Sc2RuAg2 (I4/mmm)

Sc2RuAg2 was built from Sc2RuZn2 (I4/mmm; itself a constructed crystal) by replacing Zn by Ag.

Structure relaxed by r2SCAN in a DFT program. Relaxed separately: the hybrid HSE06, PBEsol and the machine-learned potential PET-OMat-S.

Computing times, on virtual CPUs of a shared AMD EPYC server
Method | k-points | One run
r2SCAN | 12×12×12 | 62 s on 1 CPU
PBEsol | 12×12×12 | 45 s on 1 CPU
r2SCAN+SOC | 12×12×12 | 84 s on 2 CPUs
HSE06 | 10×10×10 | 34 s on 12 CPUs
PET-OMat-S | n/a | under 1 s on 1 CPU
One run is the wall time to compute the 5-atom cell from scratch, at fixed geometry with those k-points, plus any analysis of its bands, orbitals and charges, which differs between methods.

HSE06 tends to make a metal's bands too wide and its moments too large, so a GGA is often nearer to measurement. The density of states is a broadened average over interpolated bands, and can be 20% or more from the value at the Fermi level itself.

The crystal is tetragonal (I4/mmm). Its primitive cell in extended XYZ format, in Å:
5
Lattice="0 -3.3216 0 -3.3216 0 0 1.6608 -1.6608 -8.0308" pbc="T T T"
Sc -1.661 -1.661 -1.508
Sc 0 -3.322 -6.523
Ag -1.661 -1.661 -4.804
Ag 0 -3.322 -3.227
Ru 0 0 0

Property | r2SCAN | HSE06 | PBEsol | PET-OMat-S
Formation energy (eV/atom) | −0.465 | −0.527 | −0.439 | −0.435
Volume per atom (Å³) | 17.72 | 17.92 | 17.20 | 18.09
Bulk modulus (GPa) | n/a | n/a | 122 | 101
Density of states at E_F (states/eV per atom) | 0.45 | 0.43 | 0.45 | n/a
Shear modulus (GPa) | n/a | n/a | 52 | 44
Debye temperature from elasticity (K) | n/a | n/a | 331 | 308
Highest phonon at Γ (cm⁻¹) | 300 | 312 | 302 | 294

It has no band gap in r2SCAN. It has none in HSE06 either.

At 0 K, r2SCAN finds no imaginary vibration at the zone centre.